Relaxed structures from a DFT study of these cases:
- a single Cu adatom on W(110)
- a 2-atom Cu cluster on W(110)
- a 3-atom Cu cluster on W(110)
- a 4-atom Cu cluster on W(110)
- a 5-atom Cu cluster on W(110)
- a 6-atom Cu cluster on W(110)

They can include metastable forms and reference structures, such as a clean host or a free molecule. Learned potentials proposed many of the starting structures, and made any amorphous part.

A slab (CuW96), relaxed in r2SCAN+rVV10 with the first 48 atoms held:
97
Lattice="10.9521 -7.7443 0 7.3014 10.3257 0 0 0 25.2" pbc="T T F"
W 7.301 -5.163 2
W 10.039 -5.163 2
W 3.651 -2.581 2
W 6.389 -2.581 2
W 9.127 -2.581 2
W 11.865 -2.581 2
W 0 0 2
W 2.738 0 2
W 5.476 0 2
W 8.214 0 2
W 10.952 0 2
W 13.69 0 2
W 1.825 2.581 2
W 4.563 2.581 2
W 7.301 2.581 2
W 10.039 2.581 2
W 12.778 2.581 2
W 15.516 2.581 2
W 3.651 5.163 2
W 6.389 5.163 2
W 9.127 5.163 2
W 11.865 5.163 2
W 5.476 7.744 2
W 8.214 7.744 2
W 9.127 -6.454 4.236
W 5.476 -3.872 4.236
W 8.214 -3.872 4.236
W 10.952 -3.872 4.236
W 1.825 -1.291 4.236
W 4.563 -1.291 4.236
W 7.301 -1.291 4.236
W 10.039 -1.291 4.236
W 12.778 -1.291 4.236
W 0.913 1.291 4.236
W 3.651 1.291 4.236
W 6.389 1.291 4.236
W 9.127 1.291 4.236
W 11.865 1.291 4.236
W 14.603 1.291 4.236
W 2.738 3.872 4.236
W 5.476 3.872 4.236
W 8.214 3.872 4.236
W 10.952 3.872 4.236
W 13.69 3.872 4.236
W 4.563 6.454 4.236
W 7.301 6.454 4.236
W 10.039 6.454 4.236
W 6.389 9.035 4.236
W 10.031 -5.174 6.462
W 3.651 -2.581 6.48
W 6.389 -2.58 6.481
W 9.126 -2.581 6.484
W 11.865 -2.582 6.486
W 2.739 0.001 6.481
W 5.477 0.001 6.483
W 8.219 -0.003 6.487
W 10.952 0.001 6.484
W 13.698 0.011 6.462
W 1.826 2.58 6.484
W 4.559 2.585 6.487
W 7.301 2.581 6.483
W 10.038 2.58 6.481
W 12.777 2.586 6.478
W 15.516 2.581 6.477
W 3.652 5.163 6.484
W 6.388 5.161 6.481
W 9.126 5.162 6.48
W 11.862 5.165 6.48
W 14.599 5.162 6.478
W 5.48 7.745 6.478
W 8.217 7.742 6.48
W 7.302 10.322 6.478
W 9.126 -6.455 8.631
W 5.473 -3.867 8.642
W 8.208 -3.873 8.641
W 10.921 -3.915 8.642
W 1.831 -1.292 8.642
W 4.564 -1.29 8.644
W 7.307 -1.289 8.646
W 12.807 -1.247 8.642
W 0.914 1.285 8.642
W 3.651 1.296 8.646
W 6.389 1.291 8.646
W 9.127 1.285 8.646
W 11.864 1.296 8.642
W 14.603 1.292 8.631
W 5.471 3.87 8.646
W 8.213 3.871 8.643
W 10.946 3.874 8.642
W 13.689 3.873 8.64
W 7.304 6.449 8.642
W 4.569 6.454 8.642
W 10.04 6.454 8.643
W 6.39 9.034 8.64
W 13.683 -3.867 8.683
W 10.048 -1.297 8.682
Cu 11.891 -2.6 10.527

A slab (CuW96), relaxed in RPBE with the first 48 atoms held:
97
Lattice="11.0765 -7.8323 0 7.3843 10.443 0 0 0 25.4863" pbc="T T F"
W 7.384 -5.222 2.023
W 10.153 -5.222 2.023
W 3.692 -2.61 2.023
W 6.462 -2.61 2.023
W 9.231 -2.61 2.023
W 12 -2.61 2.023
W 0 0 2.023
W 2.769 0 2.023
W 5.538 0 2.023
W 8.307 0 2.023
W 11.076 0 2.023
W 13.846 0 2.023
W 1.846 2.61 2.023
W 4.615 2.61 2.023
W 7.384 2.61 2.023
W 10.153 2.61 2.023
W 12.923 2.61 2.023
W 15.692 2.61 2.023
W 3.693 5.222 2.023
W 6.462 5.222 2.023
W 9.231 5.222 2.023
W 12 5.222 2.023
W 5.538 7.832 2.023
W 8.307 7.832 2.023
W 9.231 -6.527 4.284
W 5.538 -3.916 4.284
W 8.307 -3.916 4.284
W 11.076 -3.916 4.284
W 1.846 -1.306 4.284
W 4.615 -1.306 4.284
W 7.384 -1.306 4.284
W 10.153 -1.306 4.284
W 12.923 -1.306 4.284
W 0.923 1.306 4.284
W 3.692 1.306 4.284
W 6.462 1.306 4.284
W 9.231 1.306 4.284
W 12 1.306 4.284
W 14.769 1.306 4.284
W 2.769 3.916 4.284
W 5.538 3.916 4.284
W 8.307 3.916 4.284
W 11.076 3.916 4.284
W 13.846 3.916 4.284
W 4.615 6.527 4.284
W 7.384 6.527 4.284
W 10.153 6.527 4.284
W 6.462 9.138 4.284
W 10.145 -5.233 6.533
W 13.854 0.012 6.533
W 15.692 2.611 6.55
W 3.692 -2.61 6.552
W 6.462 -2.609 6.554
W 9.23 -2.611 6.556
W 12 -2.611 6.561
W 2.771 0.001 6.554
W 5.539 0.001 6.556
W 8.313 -0.004 6.56
W 11.076 0.001 6.556
W 1.846 2.61 6.556
W 4.609 2.615 6.56
W 7.383 2.61 6.556
W 10.152 2.609 6.554
W 12.922 2.615 6.55
W 3.693 5.222 6.556
W 6.46 5.22 6.554
W 9.23 5.221 6.552
W 11.997 5.223 6.553
W 14.764 5.221 6.55
W 5.542 7.833 6.55
W 8.309 7.831 6.553
W 7.385 10.439 6.55
W 11.047 -3.957 8.738
W 5.535 -3.911 8.733
W 8.302 -3.918 8.732
W 1.852 -1.307 8.733
W 4.617 -1.304 8.735
W 7.39 -1.304 8.738
W 12.951 -1.264 8.738
W 0.923 1.3 8.732
W 3.692 1.311 8.738
W 6.461 1.305 8.736
W 9.231 1.3 8.738
W 11.999 1.311 8.732
W 14.769 1.307 8.722
W 5.533 3.915 8.738
W 8.306 3.914 8.735
W 11.071 3.918 8.733
W 13.845 3.917 8.731
W 16.614 3.915 8.722
W 4.621 6.529 8.732
W 7.387 6.522 8.733
W 10.153 6.527 8.734
W 6.462 9.137 8.731
W 13.839 -3.911 8.776
W 10.161 -1.311 8.774
Cu 12.025 -2.628 10.697

A slab (CuW96), relaxed in PBEsol with the first 48 atoms held:
97
Lattice="10.9275 -7.7269 0 7.285 10.3025 0 0 0 25.1433" pbc="T T F"
W 7.285 -5.151 1.995
W 10.017 -5.151 1.995
W 3.643 -2.575 1.995
W 6.375 -2.575 1.995
W 9.106 -2.575 1.995
W 11.838 -2.575 1.995
W 0 0 1.995
W 2.732 0 1.995
W 5.464 0 1.995
W 8.195 0 1.995
W 10.927 0 1.995
W 13.659 0 1.995
W 1.821 2.575 1.995
W 4.553 2.575 1.995
W 7.285 2.575 1.995
W 10.017 2.575 1.995
W 12.749 2.575 1.995
W 15.481 2.575 1.995
W 3.643 5.151 1.995
W 6.375 5.151 1.995
W 9.106 5.151 1.995
W 11.838 5.151 1.995
W 5.464 7.727 1.995
W 8.195 7.727 1.995
W 9.106 -6.439 4.227
W 5.464 -3.863 4.227
W 8.195 -3.863 4.227
W 10.927 -3.863 4.227
W 1.821 -1.288 4.227
W 4.553 -1.288 4.227
W 7.285 -1.288 4.227
W 10.017 -1.288 4.227
W 12.749 -1.288 4.227
W 0.911 1.288 4.227
W 3.643 1.288 4.227
W 6.375 1.288 4.227
W 9.106 1.288 4.227
W 11.838 1.288 4.227
W 14.57 1.288 4.227
W 2.732 3.863 4.227
W 5.464 3.863 4.227
W 8.195 3.863 4.227
W 10.927 3.863 4.227
W 13.659 3.863 4.227
W 4.553 6.439 4.227
W 7.285 6.44 4.227
W 10.017 6.44 4.227
W 6.375 9.015 4.227
W 10.009 -5.163 6.442
W 13.667 0.012 6.442
W 3.643 -2.575 6.46
W 6.375 -2.574 6.462
W 9.105 -2.576 6.464
W 11.838 -2.576 6.467
W 2.733 0.001 6.462
W 5.464 0.001 6.464
W 8.2 -0.003 6.467
W 10.927 0.001 6.464
W 1.822 2.574 6.464
W 4.548 2.579 6.467
W 7.284 2.575 6.464
W 10.016 2.575 6.462
W 12.748 2.58 6.458
W 15.481 2.576 6.458
W 6.374 5.15 6.462
W 3.644 5.151 6.464
W 9.106 5.151 6.46
W 11.835 5.153 6.46
W 14.566 5.15 6.458
W 5.468 7.728 6.458
W 8.198 7.725 6.461
W 7.286 10.298 6.458
W 9.105 -6.44 8.605
W 5.46 -3.859 8.616
W 8.19 -3.864 8.615
W 10.896 -3.906 8.616
W 1.827 -1.289 8.616
W 4.554 -1.287 8.617
W 7.29 -1.286 8.62
W 12.778 -1.244 8.616
W 0.912 1.283 8.616
W 3.642 1.293 8.62
W 6.374 1.288 8.62
W 9.106 1.282 8.62
W 11.837 1.294 8.615
W 14.571 1.289 8.605
W 5.458 3.862 8.62
W 8.195 3.862 8.617
W 10.922 3.865 8.616
W 13.658 3.864 8.614
W 4.558 6.44 8.616
W 7.288 6.434 8.616
W 10.017 6.439 8.617
W 6.376 9.014 8.614
W 13.652 -3.858 8.657
W 10.025 -1.294 8.656
Cu 11.864 -2.594 10.496

A slab (Cu2W96), relaxed in r2SCAN+rVV10 with the first 48 atoms held:
98
Lattice="10.9521 -7.7443 0 7.3014 10.3257 0 0 0 25.2" pbc="T T F"
W 7.301 -5.163 2
W 10.039 -5.163 2
W 3.651 -2.581 2
W 6.389 -2.581 2
W 9.127 -2.581 2
W 11.865 -2.581 2
W 0 0 2
W 2.738 0 2
W 5.476 0 2
W 8.214 0 2
W 10.952 0 2
W 13.69 0 2
W 1.825 2.581 2
W 4.563 2.581 2
W 7.301 2.581 2
W 10.039 2.581 2
W 12.778 2.581 2
W 15.516 2.581 2
W 3.651 5.163 2
W 6.389 5.163 2
W 9.127 5.163 2
W 11.865 5.163 2
W 5.476 7.744 2
W 8.214 7.744 2
W 9.127 -6.454 4.236
W 5.476 -3.872 4.236
W 8.214 -3.872 4.236
W 10.952 -3.872 4.236
W 1.825 -1.291 4.236
W 4.563 -1.291 4.236
W 7.301 -1.291 4.236
W 10.039 -1.291 4.236
W 12.778 -1.291 4.236
W 0.913 1.291 4.236
W 3.651 1.291 4.236
W 6.389 1.291 4.236
W 9.127 1.291 4.236
W 11.865 1.291 4.236
W 14.603 1.291 4.236
W 2.738 3.872 4.236
W 5.476 3.872 4.236
W 8.214 3.872 4.236
W 10.952 3.872 4.236
W 13.69 3.872 4.236
W 4.563 6.454 4.236
W 7.301 6.454 4.236
W 10.039 6.454 4.236
W 6.389 9.035 4.236
W 7.3 -5.159 6.478
W 10.039 -5.159 6.476
W 6.385 -2.58 6.478
W 9.12 -2.58 6.477
W 11.854 -2.591 6.463
W 0.01 0.009 6.463
W 2.745 -0.001 6.477
W 5.479 -0.001 6.478
W 8.216 0.003 6.48
W 10.952 0.001 6.481
W 13.69 -0.002 6.491
W 1.826 2.578 6.476
W 4.565 2.578 6.478
W 7.303 2.584 6.483
W 10.044 2.58 6.489
W 12.782 2.578 6.489
W 15.521 2.593 6.468
W 3.646 5.152 6.468
W 6.384 5.166 6.489
W 9.122 5.165 6.489
W 11.863 5.16 6.483
W 5.476 7.746 6.491
W 8.214 7.743 6.481
W 10.95 7.742 6.48
W 9.13 -6.444 8.633
W 8.206 -3.87 8.64
W 10.947 -3.874 8.633
W 1.84 -1.291 8.641
W 4.568 -1.296 8.643
W 7.297 -1.285 8.643
W 10.025 -1.29 8.641
W 12.727 -1.339 8.635
W 0.918 1.292 8.633
W 3.659 1.288 8.64
W 6.396 1.29 8.643
W 9.133 1.292 8.646
W 2.735 3.863 8.633
W 5.478 3.867 8.645
W 8.213 3.879 8.649
W 10.953 3.865 8.649
W 13.689 3.878 8.644
W 10.033 6.452 8.646
W 12.77 6.454 8.643
W 6.439 9.083 8.635
W 11.883 1.276 8.682
W 14.639 1.35 8.688
W 4.527 6.395 8.688
W 7.283 6.469 8.682
Cu 13.813 -0.089 10.539
Cu 16.309 0.086 10.538

A slab (Cu2W96), relaxed in RPBE with the first 48 atoms held:
98
Lattice="11.0765 -7.8323 0 7.3843 10.443 0 0 0 25.4863" pbc="T T F"
W 7.384 -5.222 2.023
W 10.153 -5.222 2.023
W 3.692 -2.61 2.023
W 6.462 -2.61 2.023
W 9.231 -2.61 2.023
W 12 -2.61 2.023
W 0 0 2.023
W 2.769 0 2.023
W 5.538 0 2.023
W 8.307 0 2.023
W 11.076 0 2.023
W 13.846 0 2.023
W 1.846 2.61 2.023
W 4.615 2.61 2.023
W 7.384 2.61 2.023
W 10.153 2.61 2.023
W 12.923 2.61 2.023
W 15.692 2.61 2.023
W 3.693 5.222 2.023
W 6.462 5.222 2.023
W 9.231 5.222 2.023
W 12 5.222 2.023
W 5.538 7.832 2.023
W 8.307 7.832 2.023
W 9.231 -6.527 4.284
W 5.538 -3.916 4.284
W 8.307 -3.916 4.284
W 11.076 -3.916 4.284
W 1.846 -1.306 4.284
W 4.615 -1.306 4.284
W 7.384 -1.306 4.284
W 10.153 -1.306 4.284
W 12.923 -1.306 4.284
W 0.923 1.306 4.284
W 3.692 1.306 4.284
W 6.462 1.306 4.284
W 9.231 1.306 4.284
W 12 1.306 4.284
W 14.769 1.306 4.284
W 2.769 3.916 4.284
W 5.538 3.916 4.284
W 8.307 3.916 4.284
W 11.076 3.916 4.284
W 13.846 3.916 4.284
W 4.615 6.527 4.284
W 7.384 6.527 4.284
W 10.153 6.527 4.284
W 6.462 9.138 4.284
W 10.153 -5.218 6.548
W 9.223 -2.61 6.549
W 11.988 -2.621 6.532
W 0.012 0.01 6.532
W 2.776 -0.001 6.549
W 1.847 2.607 6.548
W 15.698 2.622 6.54
W 3.686 5.211 6.54
W 7.382 -5.219 6.55
W 6.458 -2.61 6.551
W 5.541 -0.001 6.55
W 8.309 0.003 6.552
W 11.076 0.002 6.554
W 13.845 -0.002 6.565
W 4.618 2.608 6.55
W 7.387 2.614 6.556
W 10.159 2.608 6.562
W 12.929 2.606 6.563
W 6.455 5.227 6.562
W 9.225 5.224 6.562
W 11.997 5.218 6.556
W 5.539 7.834 6.566
W 8.308 7.831 6.554
W 11.075 7.829 6.553
W 9.234 -6.518 8.723
W 8.3 -3.914 8.731
W 11.072 -3.918 8.722
W 12.871 -1.354 8.728
W 1.862 -1.305 8.731
W 4.62 -1.31 8.734
W 7.379 -1.3 8.734
W 10.138 -1.306 8.731
W 0.928 1.308 8.723
W 3.7 1.304 8.731
W 6.468 1.306 8.735
W 9.237 1.307 8.737
W 2.765 3.907 8.723
W 5.538 3.912 8.735
W 8.305 3.924 8.74
W 11.079 3.909 8.74
W 13.846 3.92 8.736
W 10.147 6.525 8.737
W 12.916 6.526 8.735
W 6.513 9.187 8.728
W 12.017 1.29 8.774
W 14.806 1.361 8.787
W 4.578 6.471 8.787
W 7.367 6.542 8.774
Cu 13.949 -0.088 10.704
Cu 16.514 0.086 10.704

A slab (Cu2W96), relaxed in PBEsol with the first 48 atoms held:
98
Lattice="10.9275 -7.7269 0 7.285 10.3025 0 0 0 25.1433" pbc="T T F"
W 7.285 -5.151 1.995
W 10.017 -5.151 1.995
W 3.643 -2.575 1.995
W 6.375 -2.575 1.995
W 9.106 -2.575 1.995
W 11.838 -2.575 1.995
W 0 0 1.995
W 2.732 0 1.995
W 5.464 0 1.995
W 8.195 0 1.995
W 10.927 0 1.995
W 13.659 0 1.995
W 1.821 2.575 1.995
W 4.553 2.575 1.995
W 7.285 2.575 1.995
W 10.017 2.575 1.995
W 12.749 2.575 1.995
W 15.481 2.575 1.995
W 3.643 5.151 1.995
W 6.375 5.151 1.995
W 9.106 5.151 1.995
W 11.838 5.151 1.995
W 5.464 7.727 1.995
W 8.195 7.727 1.995
W 9.106 -6.439 4.227
W 5.464 -3.863 4.227
W 8.195 -3.863 4.227
W 10.927 -3.863 4.227
W 1.821 -1.288 4.227
W 4.553 -1.288 4.227
W 7.285 -1.288 4.227
W 10.017 -1.288 4.227
W 12.749 -1.288 4.227
W 0.911 1.288 4.227
W 3.643 1.288 4.227
W 6.375 1.288 4.227
W 9.106 1.288 4.227
W 11.838 1.288 4.227
W 14.57 1.288 4.227
W 2.732 3.863 4.227
W 5.464 3.863 4.227
W 8.195 3.863 4.227
W 10.927 3.863 4.227
W 13.659 3.863 4.227
W 4.553 6.439 4.227
W 7.285 6.44 4.227
W 10.017 6.44 4.227
W 6.375 9.015 4.227
W 11.828 -2.585 6.444
W 0.01 0.009 6.444
W 15.486 2.587 6.449
W 3.637 5.14 6.449
W 7.283 -5.148 6.458
W 10.017 -5.147 6.456
W 6.371 -2.574 6.459
W 9.099 -2.575 6.457
W 2.739 -0.001 6.457
W 5.467 -0.001 6.459
W 8.197 0.003 6.46
W 10.927 0.001 6.462
W 13.659 -0.002 6.471
W 1.822 2.572 6.456
W 4.555 2.572 6.458
W 7.287 2.578 6.464
W 10.022 2.574 6.47
W 12.753 2.572 6.469
W 11.836 5.149 6.464
W 6.37 5.155 6.469
W 9.101 5.153 6.47
W 5.464 7.729 6.471
W 8.196 7.726 6.462
W 10.925 7.724 6.46
W 9.109 -6.43 8.607
W 8.187 -3.861 8.614
W 10.923 -3.865 8.607
W 1.835 -1.288 8.615
W 4.558 -1.293 8.617
W 7.28 -1.282 8.617
W 10.003 -1.287 8.615
W 12.699 -1.335 8.609
W 0.915 1.29 8.607
W 3.651 1.285 8.614
W 6.381 1.287 8.617
W 9.113 1.289 8.62
W 2.729 3.854 8.607
W 5.465 3.858 8.618
W 8.194 3.871 8.623
W 10.929 3.857 8.623
W 13.658 3.869 8.618
W 10.011 6.438 8.62
W 12.742 6.44 8.617
W 6.424 9.063 8.609
W 11.856 1.273 8.655
W 14.606 1.347 8.662
W 4.517 6.38 8.662
W 7.266 6.454 8.655
Cu 13.782 -0.088 10.508
Cu 16.272 0.086 10.508

A slab (Cu3W96), relaxed in r2SCAN+rVV10 with the first 48 atoms held:
99
Lattice="10.9521 -7.7443 0 7.3014 10.3257 0 0 0 25.2" pbc="T T F"
W 7.301 -5.163 2
W 10.039 -5.163 2
W 3.651 -2.581 2
W 6.389 -2.581 2
W 9.127 -2.581 2
W 11.865 -2.581 2
W 0 0 2
W 2.738 0 2
W 5.476 0 2
W 8.214 0 2
W 10.952 0 2
W 13.69 0 2
W 1.825 2.581 2
W 4.563 2.581 2
W 7.301 2.581 2
W 10.039 2.581 2
W 12.778 2.581 2
W 15.516 2.581 2
W 3.651 5.163 2
W 6.389 5.163 2
W 9.127 5.163 2
W 11.865 5.163 2
W 5.476 7.744 2
W 8.214 7.744 2
W 9.127 -6.454 4.236
W 5.476 -3.872 4.236
W 8.214 -3.872 4.236
W 10.952 -3.872 4.236
W 1.825 -1.291 4.236
W 4.563 -1.291 4.236
W 7.301 -1.291 4.236
W 10.039 -1.291 4.236
W 12.778 -1.291 4.236
W 0.913 1.291 4.236
W 3.651 1.291 4.236
W 6.389 1.291 4.236
W 9.127 1.291 4.236
W 11.865 1.291 4.236
W 14.603 1.291 4.236
W 2.738 3.872 4.236
W 5.476 3.872 4.236
W 8.214 3.872 4.236
W 10.952 3.872 4.236
W 13.69 3.872 4.236
W 4.563 6.454 4.236
W 7.301 6.454 4.236
W 10.039 6.454 4.236
W 6.389 9.035 4.236
W 10.038 -5.16 6.481
W 12.781 -5.151 6.466
W 3.647 -2.579 6.485
W 6.386 -2.585 6.481
W 9.123 -2.582 6.479
W 11.859 -2.577 6.475
W 14.593 -2.589 6.466
W 0.009 0.012 6.472
W 2.748 0.009 6.468
W 5.483 -0.002 6.476
W 8.217 -0.003 6.477
W 10.951 0.003 6.479
W 13.687 0.001 6.481
W 4.566 2.58 6.473
W 7.305 2.575 6.476
W 10.042 2.585 6.481
W 12.782 2.582 6.488
W 15.517 2.58 6.484
W 6.383 5.15 6.468
W 9.123 5.166 6.485
W 11.861 5.166 6.49
W 14.604 5.159 6.488
W 5.468 7.732 6.472
W 8.216 7.743 6.49
W 11.889 -6.401 8.646
W 8.21 -3.875 8.645
W 10.945 -3.862 8.64
W 13.687 -3.87 8.632
W 4.578 -1.291 8.642
W 7.307 -1.296 8.644
W 10.031 -1.284 8.642
W 12.765 -1.288 8.64
W 15.475 -1.331 8.646
W 3.659 1.297 8.633
W 6.4 1.283 8.639
W 9.133 1.287 8.644
W 11.866 1.296 8.645
W 5.473 3.863 8.633
W 8.219 3.858 8.642
W 10.948 3.881 8.647
W 13.696 3.868 8.65
W 12.768 6.454 8.647
W 9.141 -6.454 8.673
W 1.886 -1.224 8.671
W 14.608 1.277 8.673
W 17.326 1.301 8.651
W 7.259 6.374 8.671
W 10.01 6.474 8.688
Cu 8.183 7.766 10.536
Cu 5.677 7.693 10.574
Cu 7.417 10.153 10.574

A slab (Cu3W96), relaxed in r2SCAN+rVV10 with the first 48 atoms held:
99
Lattice="10.9521 -7.7443 0 7.3014 10.3257 0 0 0 25.2" pbc="T T F"
W 7.301 -5.163 2
W 10.039 -5.163 2
W 3.651 -2.581 2
W 6.389 -2.581 2
W 9.127 -2.581 2
W 11.865 -2.581 2
W 0 0 2
W 2.738 0 2
W 5.476 0 2
W 8.214 0 2
W 10.952 0 2
W 13.69 0 2
W 1.825 2.581 2
W 4.563 2.581 2
W 7.301 2.581 2
W 10.039 2.581 2
W 12.778 2.581 2
W 15.516 2.581 2
W 3.651 5.163 2
W 6.389 5.163 2
W 9.127 5.163 2
W 11.865 5.163 2
W 5.476 7.744 2
W 8.214 7.744 2
W 9.127 -6.454 4.236
W 5.476 -3.872 4.236
W 8.214 -3.872 4.236
W 10.952 -3.872 4.236
W 1.825 -1.291 4.236
W 4.563 -1.291 4.236
W 7.301 -1.291 4.236
W 10.039 -1.291 4.236
W 12.778 -1.291 4.236
W 0.913 1.291 4.236
W 3.651 1.291 4.236
W 6.389 1.291 4.236
W 9.127 1.291 4.236
W 11.865 1.291 4.236
W 14.603 1.291 4.236
W 2.738 3.872 4.236
W 5.476 3.872 4.236
W 8.214 3.872 4.236
W 10.952 3.872 4.236
W 13.69 3.872 4.236
W 4.563 6.454 4.236
W 7.301 6.454 4.236
W 10.039 6.454 4.236
W 6.389 9.035 4.236
W 7.298 -5.161 6.48
W 10.036 -5.174 6.473
W 3.652 -2.579 6.481
W 6.387 -2.576 6.49
W 9.13 -2.585 6.491
W 11.866 -2.582 6.489
W 2.737 0 6.489
W 5.472 0.003 6.491
W 8.216 -0.005 6.49
W 10.95 -0.003 6.481
W 13.692 0.015 6.463
W 1.825 2.581 6.493
W 4.567 2.592 6.473
W 7.304 2.58 6.48
W 10.04 2.577 6.478
W 12.774 2.588 6.475
W 15.511 2.581 6.476
W 3.658 5.174 6.467
W 6.394 5.163 6.475
W 9.13 5.156 6.475
W 11.864 5.167 6.478
W 5.476 7.744 6.474
W 8.212 7.729 6.463
W 7.294 10.314 6.467
W 5.472 -3.86 8.645
W 8.211 -3.874 8.649
W 12.799 -1.225 8.64
W 6.392 1.293 8.649
W 9.131 1.279 8.645
W 11.858 1.304 8.643
W 14.598 1.3 8.633
W 5.486 3.877 8.634
W 8.22 3.864 8.642
W 10.952 3.872 8.643
W 13.684 3.88 8.642
W 16.418 3.867 8.634
W 7.306 6.444 8.633
W 10.046 6.44 8.643
W 4.57 6.462 8.633
W 6.382 9.027 8.634
W 9.105 8.97 8.64
W 10.917 -3.928 8.686
W 13.736 -3.801 8.678
W 4.541 -1.276 8.679
W 7.301 -1.291 8.652
W 10.061 -1.306 8.679
W 0.866 1.22 8.678
W 3.686 1.347 8.687
Cu 12.077 -2.746 10.54
Cu 2.529 0.162 10.54
Cu 1.827 2.58 10.558

A slab (Cu3W96), relaxed in r2SCAN+rVV10 with the first 48 atoms held:
99
Lattice="10.9521 -7.7443 0 7.3014 10.3257 0 0 0 25.2" pbc="T T F"
W 7.301 -5.163 2
W 10.039 -5.163 2
W 3.651 -2.581 2
W 6.389 -2.581 2
W 9.127 -2.581 2
W 11.865 -2.581 2
W 0 0 2
W 2.738 0 2
W 5.476 0 2
W 8.214 0 2
W 10.952 0 2
W 13.69 0 2
W 1.825 2.581 2
W 4.563 2.581 2
W 7.301 2.581 2
W 10.039 2.581 2
W 12.778 2.581 2
W 15.516 2.581 2
W 3.651 5.163 2
W 6.389 5.163 2
W 9.127 5.163 2
W 11.865 5.163 2
W 5.476 7.744 2
W 8.214 7.744 2
W 9.127 -6.454 4.236
W 5.476 -3.872 4.236
W 8.214 -3.872 4.236
W 10.952 -3.872 4.236
W 1.825 -1.291 4.236
W 4.563 -1.291 4.236
W 7.301 -1.291 4.236
W 10.039 -1.291 4.236
W 12.778 -1.291 4.236
W 0.913 1.291 4.236
W 3.651 1.291 4.236
W 6.389 1.291 4.236
W 9.127 1.291 4.236
W 11.865 1.291 4.236
W 14.603 1.291 4.236
W 2.738 3.872 4.236
W 5.476 3.872 4.236
W 8.214 3.872 4.236
W 10.952 3.872 4.236
W 13.69 3.872 4.236
W 4.563 6.454 4.236
W 7.301 6.454 4.236
W 10.039 6.454 4.236
W 6.389 9.035 4.236
W 10.037 -5.166 6.484
W 12.776 -5.16 6.479
W 3.652 -2.582 6.488
W 6.388 -2.582 6.484
W 9.124 -2.584 6.48
W 11.861 -2.579 6.478
W 14.596 -2.581 6.477
W 0.004 -0.002 6.487
W 2.744 0.007 6.472
W 5.486 0.01 6.463
W 8.221 -0.001 6.477
W 10.956 -0.002 6.478
W 13.693 0.003 6.481
W 4.561 2.583 6.478
W 7.304 2.58 6.478
W 10.041 2.579 6.479
W 12.78 2.584 6.484
W 15.521 2.58 6.489
W 6.378 5.153 6.463
W 9.121 5.156 6.472
W 11.861 5.165 6.487
W 14.598 5.165 6.489
W 5.477 7.745 6.484
W 8.212 7.745 6.488
W 11.866 -6.443 8.643
W 8.204 -3.872 8.645
W 10.945 -3.872 8.643
W 13.682 -3.867 8.64
W 7.314 -1.291 8.641
W 10.044 -1.296 8.643
W 12.773 -1.285 8.643
W 15.503 -1.29 8.641
W 4.611 -1.243 8.637
W 3.658 1.304 8.634
W 6.391 1.291 8.635
W 9.136 1.285 8.64
W 11.872 1.29 8.643
W 14.613 1.29 8.645
W 5.474 3.872 8.635
W 8.207 3.858 8.634
W 10.951 3.862 8.643
W 13.688 3.879 8.648
W 16.43 3.866 8.648
W 7.254 6.406 8.637
W 5.451 -3.852 8.685
W 1.86 -1.228 8.673
W 10.004 6.391 8.673
W 6.414 9.016 8.685
Cu 8.309 7.684 10.557
Cu 10.863 7.801 10.557
Cu 9.586 7.743 12.485

A slab (Cu3W96), relaxed in RPBE with the first 48 atoms held:
99
Lattice="11.0765 -7.8323 0 7.3843 10.443 0 0 0 25.4863" pbc="T T F"
W 7.384 -5.222 2.023
W 10.153 -5.222 2.023
W 3.692 -2.61 2.023
W 6.462 -2.61 2.023
W 9.231 -2.61 2.023
W 12 -2.61 2.023
W 0 0 2.023
W 2.769 0 2.023
W 5.538 0 2.023
W 8.307 0 2.023
W 11.076 0 2.023
W 13.846 0 2.023
W 1.846 2.61 2.023
W 4.615 2.61 2.023
W 7.384 2.61 2.023
W 10.153 2.61 2.023
W 12.923 2.61 2.023
W 15.692 2.61 2.023
W 3.693 5.222 2.023
W 6.462 5.222 2.023
W 9.231 5.222 2.023
W 12 5.222 2.023
W 5.538 7.832 2.023
W 8.307 7.832 2.023
W 9.231 -6.527 4.284
W 5.538 -3.916 4.284
W 8.307 -3.916 4.284
W 11.076 -3.916 4.284
W 1.846 -1.306 4.284
W 4.615 -1.306 4.284
W 7.384 -1.306 4.284
W 10.153 -1.306 4.284
W 12.923 -1.306 4.284
W 0.923 1.306 4.284
W 3.692 1.306 4.284
W 6.462 1.306 4.284
W 9.231 1.306 4.284
W 12 1.306 4.284
W 14.769 1.306 4.284
W 2.769 3.916 4.284
W 5.538 3.916 4.284
W 8.307 3.916 4.284
W 11.076 3.916 4.284
W 13.846 3.916 4.284
W 4.615 6.527 4.284
W 7.384 6.527 4.284
W 10.153 6.527 4.284
W 6.462 9.138 4.284
W 10.152 -5.234 6.546
W 14.775 -2.598 6.539
W 13.849 0.017 6.532
W 4.616 2.624 6.546
W 12.919 2.618 6.547
W 15.688 2.612 6.548
W 6.465 5.22 6.548
W 9.233 5.214 6.547
W 5.538 7.832 6.545
W 8.304 7.815 6.532
W 7.378 10.43 6.539
W 7.382 -5.219 6.552
W 3.694 -2.608 6.553
W 6.459 -2.605 6.563
W 9.236 -2.615 6.565
W 12 -2.611 6.563
W 2.768 0 6.563
W 5.533 0.004 6.565
W 8.309 -0.006 6.563
W 11.074 -0.002 6.553
W 1.846 2.611 6.57
W 7.386 2.608 6.552
W 10.153 2.606 6.551
W 12 5.226 6.55
W 5.535 -3.905 8.737
W 8.306 -3.919 8.739
W 7.384 -1.305 8.743
W 12.944 -1.236 8.73
W 6.462 1.308 8.739
W 9.233 1.295 8.737
W 11.993 1.321 8.732
W 14.765 1.315 8.722
W 5.545 3.922 8.725
W 8.311 3.908 8.733
W 11.076 3.916 8.733
W 13.842 3.924 8.733
W 16.608 3.91 8.725
W 4.622 6.536 8.723
W 7.388 6.517 8.722
W 10.16 6.511 8.732
W 6.455 9.129 8.723
W 9.209 9.068 8.73
W 11.045 -3.97 8.784
W 13.888 -3.841 8.776
W 4.595 -1.292 8.771
W 10.173 -1.318 8.771
W 0.881 1.231 8.776
W 3.724 1.359 8.784
Cu 12.203 -2.747 10.704
Cu 2.568 0.135 10.703
Cu 1.848 2.61 10.717
